Relaxed crystal structures

TiSi2O6 (C2/c), relaxed in HSEsol:
{"group": "C2/c", "cell": {"a": 9.545, "b": 8.662, "c": 5.29, "beta": 109.89}, "sites": [["Ti", "4e", 0, 0.1073, 0.25], ["Si", "8f", 0.2019, 0.4162, 0.2523], ["O", "8f", 0.1158, 0.0688, 0.6316], ["O", "8f", 0.1401, 0.2413, 0.2269], ["O", "8f", 0.1421, 0.492, 0.9589]]}

TiSi2O6 (C2), relaxed in HSEsol:
{"group": "C2", "cell": {"a": 9.335, "b": 4.947, "c": 5.658, "beta": 88.63}, "sites": [["Ti", "2a", 0, 0.47, 0], ["Si", "4c", 0.244, 0.774, 0.6595], ["O", "4c", 0.1237, 0.2699, 0.1621], ["O", "4c", 0.1, 0.6783, 0.7979], ["O", "4c", 0.7781, 0.077, 0.438]]}
